Relaxed surfaces of RbYO2 (P63/mmc)

Miller indices refer to the conventional cell with roughly a = 3.5 Å, c = 12.9 Å. A slab's termination, or an adsorbate's site, needn't be the most stable one. Unless it was free, the lattice is the bulk crystal's, which may come from another functional.

A (0001) slab (8 O, 4 Rb and 4 Y atoms), relaxed in r2SCAN+rVV10:
16
Lattice="3.4666 0 0 0 6.0044 0 0 0 28.8323" pbc="T T F"
Rb 1.733 5.127 8.235
O 0 4.067 9.987
O 1.733 0.92 10.112
Y 1.733 2.962 11.1
Y 0 5.999 11.261
O 0 2.028 12.294
O 1.733 4.944 12.357
Rb 1.733 0.972 14.448
Rb 0 3.975 14.385
O 0 1.942 16.476
O 1.733 5.03 16.538
Y 1.733 2.997 17.572
Y 0 5.964 17.732
O 0 3.922 18.72
O 1.733 1.065 18.846
Rb 0 2.125 20.597

A (10-10) slab (16 O, 8 Rb and 8 Y atoms), relaxed in r2SCAN+rVV10 with the first 16 atoms held:
32
Lattice="3.4666 0 0 0 12.9323 0 0 0 28.9095" pbc="T T F"
Rb 1.733 3.233 11.953
O 1.733 7.612 11.953
O 1.733 11.787 11.953
Y 0 0 12.954
Y 0 6.466 12.954
O 1.733 1.145 13.954
O 1.733 5.321 13.954
Rb 1.733 9.699 13.954
Rb 0 3.233 14.955
O 0 7.612 14.955
O 0 11.787 14.955
Y 1.733 0 15.956
Y 1.733 6.466 15.956
O 0 1.145 16.957
O 0 5.321 16.957
Rb 0 9.699 16.957
Rb 1.733 9.699 7.88
O 0 7.702 9.09
O 0 11.697 9.09
Y 1.733 6.605 10.022
Y 1.733 12.793 10.022
O 0 1.056 10.952
O 0 5.41 10.952
Rb 0 9.699 11.007
Rb 1.733 3.233 17.902
O 1.733 7.523 17.957
O 1.733 11.876 17.957
Y 0 0.139 18.888
Y 0 6.327 18.888
O 1.733 1.236 19.819
O 1.733 5.231 19.819
Rb 0 3.233 21.029

A (0001) slab (16 O, 8 Rb and 8 Y atoms), relaxed in r2SCAN+rVV10 with the first 18 atoms held:
32
Lattice="3.4666 0 0 0 6.0044 0 0 0 41.7646" pbc="T T F"
Rb 1.733 1.001 14.416
Rb 0 4.003 14.416
O 0 2.001 16.504
O 1.733 5.004 16.504
Y 0 0 17.649
Y 1.733 3.002 17.649
O 1.733 1.001 18.795
O 0 4.003 18.795
Rb 0 2.001 20.882
Rb 1.733 5.004 20.882
O 1.733 1.001 22.97
O 0 4.003 22.97
Y 0 0 24.115
Y 1.733 3.002 24.115
O 0 2.001 25.261
O 1.733 5.004 25.261
Rb 1.733 1.001 27.348
Rb 0 4.003 27.348
Rb 1.733 5.14 8.235
O 0 4.081 9.989
O 1.733 0.939 10.11
Y 1.733 2.981 11.105
Y 0 0.01 11.257
O 0 2.041 12.299
O 1.733 4.966 12.354
O 0 1.964 29.41
O 1.733 5.043 29.465
Y 1.733 3.012 30.508
Y 0 5.983 30.659
O 0 3.942 31.655
O 1.733 1.079 31.776
Rb 0 2.138 33.53
